Relaxed crystal structures

NaPrSnO4 (Pmc21), relaxed in r2SCAN:
{"group": "Pmc2_1", "cell": {"a": 3.36, "b": 5.839, "c": 9.768}, "sites": [["Na", "2b", 0.5, 0.6796, 0.681], ["Pr", "2b", 0.5, 0.8262, 0.3219], ["Sn", "2a", 0, 0.7346, 0.0014], ["O", "2b", 0.5, 0.957, 0.0511], ["O", "2b", 0.5, 0.5153, 0.9574], ["O", "2a", 0, 0.1158, 0.3145], ["O", "2a", 0, 0.3726, 0.6977]]}

K3PrO3 (C2/m), relaxed in r2SCAN:
{"group": "C2/m", "cell": {"a": 7.588, "b": 12.111, "c": 6.975, "beta": 95.41}, "sites": [["K", "4g", 0, 0.2493, 0], ["K", "4h", 0, 0.2062, 0.5], ["K", "4i", 0.6419, 0, 0.3754], ["Pr", "4i", 0.1996, 0, 0.1394], ["O", "8j", 0.3392, 0.1464, 0.267], ["O", "4i", 0.9064, 0, 0.1878]]}

LiPrO2 (I4/mcm), relaxed in r2SCAN:
{"group": "I4/mcm", "cell": {"a": 5.698, "c": 5.859}, "sites": [["Pr", "4a", 0, 0, 0.25], ["Li", "4b", 0, 0.5, 0.25], ["O", "8h", 0.1843, 0.6843, 0]]}

Pr2Y4O9 (Cm), relaxed in r2SCAN:
{"group": "Cm", "cell": {"a": 14.294, "b": 3.557, "c": 8.787, "beta": 100.9}, "sites": [["Pr", "2a", 0.636, 0, 0.493], ["Pr", "2a", 0.6913, 0, 0.1342], ["Y", "2a", 0.3671, 0, 0.516], ["Y", "2a", 0.3126, 0, 0.8621], ["Y", "2a", 0.9651, 0, 0.1911], ["Y", "2a", 0.0279, 0, 0.8212], ["O", "2a", 0.1233, 0, 0.2794], ["O", "2a", 0.874, 0, 0.7204], ["O", "2a", 0.8298, 0, 0.0252], ["O", "2a", 0.1756, 0, 0.9537], ["O", "2a", 0.8004, 0, 0.3809], ["O", "2a", 0.2189, 0, 0.6232], ["O", "2a", 0.4675, 0, 0.3415], ["O", "2a", 0.5269, 0, 0.666], ["O", "2a", 0.4996, 0, 0.0013]]}

Pr2Lu4O9 (Cm), relaxed in r2SCAN:
{"group": "Cm", "cell": {"a": 14.232, "b": 3.491, "c": 8.673, "beta": 101.25}, "sites": [["Pr", "2a", 0.636, 0, 0.494], ["Pr", "2a", 0.6926, 0, 0.1322], ["Lu", "2a", 0.3677, 0, 0.5172], ["Lu", "2a", 0.3136, 0, 0.8608], ["Lu", "2a", 0.966, 0, 0.1895], ["Lu", "2a", 0.0264, 0, 0.823], ["O", "2a", 0.1221, 0, 0.2768], ["O", "2a", 0.8747, 0, 0.7225], ["O", "2a", 0.8318, 0, 0.0243], ["O", "2a", 0.1758, 0, 0.9452], ["O", "2a", 0.8004, 0, 0.384], ["O", "2a", 0.2232, 0, 0.6227], ["O", "2a", 0.4647, 0, 0.3388], ["O", "2a", 0.526, 0, 0.6671], ["O", "2a", 0.5003, 0, 0.0008]]}

NaPrTiO4 (Pmc21), relaxed in r2SCAN:
{"group": "Pmc2_1", "cell": {"a": 3.244, "b": 5.784, "c": 9.48}, "sites": [["Na", "2b", 0.5, 0.6709, 0.681], ["Pr", "2b", 0.5, 0.8339, 0.3211], ["Ti", "2a", 0, 0.7278, -0.0016], ["O", "2b", 0.5, 0.9459, 0.0479], ["O", "2b", 0.5, 0.5221, 0.9549], ["O", "2a", 0, 0.1286, 0.3169], ["O", "2a", 0, 0.3674, 0.6894]]}

Pr2Lu4O9 (Cm), relaxed in PBEsol:
{"group": "Cm", "cell": {"a": 14.115, "b": 3.471, "c": 8.613, "beta": 101.31}, "sites": [["Pr", "2a", 0.636, 0, 0.494], ["Pr", "2a", 0.6925, 0, 0.1319], ["Lu", "2a", 0.368, 0, 0.5177], ["Lu", "2a", 0.3141, 0, 0.8612], ["Lu", "2a", 0.9659, 0, 0.1907], ["Lu", "2a", 0.0263, 0, 0.8233], ["O", "2a", 0.1223, 0, 0.2772], ["O", "2a", 0.8746, 0, 0.7225], ["O", "2a", 0.8324, 0, 0.0238], ["O", "2a", 0.1763, 0, 0.9443], ["O", "2a", 0.8012, 0, 0.3842], ["O", "2a", 0.224, 0, 0.6231], ["O", "2a", 0.465, 0, 0.3391], ["O", "2a", 0.5257, 0, 0.6677], ["O", "2a", 0.501, 0, 0.0013]]}
